Relaxed crystal structures

SrPd3P2 (C2/m), relaxed in r2SCAN:
{"group": "C2/m", "cell": {"a": 15.197, "b": 4.065, "c": 7.429, "beta": 114.23}, "sites": [["Sr", "4i", 0.1577, 0, 0.0688], ["Pd", "4i", 0.0455, 0, 0.3515], ["Pd", "4i", 0.3162, 0, 0.5785], ["Pd", "4i", 0.4048, 0, 0.3144], ["P", "4i", 0.1816, 0, 0.6678], ["P", "4i", 0.4832, 0, 0.8409]]}

CaPd3P2 (C2/m), relaxed in r2SCAN:
{"group": "C2/m", "cell": {"a": 14.998, "b": 4.027, "c": 7.287, "beta": 115.14}, "sites": [["Ca", "4i", 0.1574, 0, 0.0681], ["Pd", "4i", 0.0462, 0, 0.3534], ["Pd", "4i", 0.3161, 0, 0.5876], ["Pd", "4i", 0.4005, 0, 0.3054], ["P", "4i", 0.1864, 0, 0.6885], ["P", "4i", 0.4839, 0, 0.8414]]}

BaPd3P2 (C2/m), relaxed in r2SCAN:
{"group": "C2/m", "cell": {"a": 15.53, "b": 4.085, "c": 7.579, "beta": 112.7}, "sites": [["Ba", "4i", 0.1603, 0, 0.0691], ["Pd", "4i", 0.0449, 0, 0.3488], ["Pd", "4i", 0.3157, 0, 0.564], ["Pd", "4i", 0.4106, 0, 0.3247], ["P", "4i", 0.1764, 0, 0.6435], ["P", "4i", 0.4834, 0, 0.8414]]}

SrPd2P2 (P4/mmm), relaxed in r2SCAN:
{"group": "P4/mmm", "cell": {"a": 4.205, "c": 5.064}, "sites": [["Sr", "1a", 0, 0, 0], ["Pd", "2e", 0, 0.5, 0.5], ["P", "2h", 0.5, 0.5, 0.2273]]}

BaPd2P2 (P4/mmm), relaxed in r2SCAN:
{"group": "P4/mmm", "cell": {"a": 4.275, "c": 5.724}, "sites": [["Ba", "1a", 0, 0, 0], ["Pd", "2e", 0, 0.5, 0.5], ["P", "2h", 0.5, 0.5, 0.2929]]}

MgPd3P2 (C2/m), relaxed in r2SCAN:
{"group": "C2/m", "cell": {"a": 15.425, "b": 3.959, "c": 6.841, "beta": 114.02}, "sites": [["Mg", "4i", 0.1706, 0, 0.0843], ["Pd", "4i", 0.0519, 0, 0.3626], ["Pd", "4i", 0.3158, 0, 0.6163], ["Pd", "4i", 0.3973, 0, 0.2891], ["P", "4i", 0.1888, 0, 0.7145], ["P", "4i", 0.4808, 0, 0.8325]]}

RaPd3P2 (C2/m), relaxed in r2SCAN:
{"group": "C2/m", "cell": {"a": 15.892, "b": 4.078, "c": 7.643, "beta": 111.85}, "sites": [["Ra", "4i", 0.1615, 0, 0.0699], ["Pd", "4i", 0.0451, 0, 0.3472], ["Pd", "4i", 0.3142, 0, 0.5527], ["Pd", "4i", 0.4139, 0, 0.329], ["P", "4i", 0.1743, 0, 0.6326], ["P", "4i", 0.4844, 0, 0.8415]]}

BaPd3P2 (C2/m), relaxed in r2SCAN:
{"group": "C2/m", "cell": {"a": 14.965, "b": 4.148, "c": 8.319, "beta": 114.52}, "sites": [["Ba", "4i", 0.138, 0, 0.054], ["Pd", "4i", 0.0598, 0, 0.3993], ["Pd", "4i", 0.3076, 0, 0.5827], ["Pd", "4i", 0.3985, 0, 0.338], ["P", "4i", 0.188, 0, 0.6962], ["P", "4i", 0.4748, 0, 0.7601]]}

BaPd3P2 (C2/m), relaxed in r2SCANh:
{"group": "C2/m", "cell": {"a": 15.506, "b": 4.073, "c": 7.553, "beta": 112.66}, "sites": [["Ba", "4i", 0.1612, 0, 0.07], ["Pd", "4i", 0.0451, 0, 0.3455], ["Pd", "4i", 0.3155, 0, 0.5632], ["Pd", "4i", 0.411, 0, 0.3244], ["P", "4i", 0.1756, 0, 0.6421], ["P", "4i", 0.4839, 0, 0.8427]]}

BaPd3P2 (C2/m), relaxed in r2SCANh:
{"group": "C2/m", "cell": {"a": 14.891, "b": 4.132, "c": 8.319, "beta": 114.29}, "sites": [["Ba", "4i", 0.1389, 0, 0.0552], ["Pd", "4i", 0.0597, 0, 0.396], ["Pd", "4i", 0.3077, 0, 0.582], ["Pd", "4i", 0.4006, 0, 0.3395], ["P", "4i", 0.1862, 0, 0.6921], ["P", "4i", 0.4741, 0, 0.7625]]}
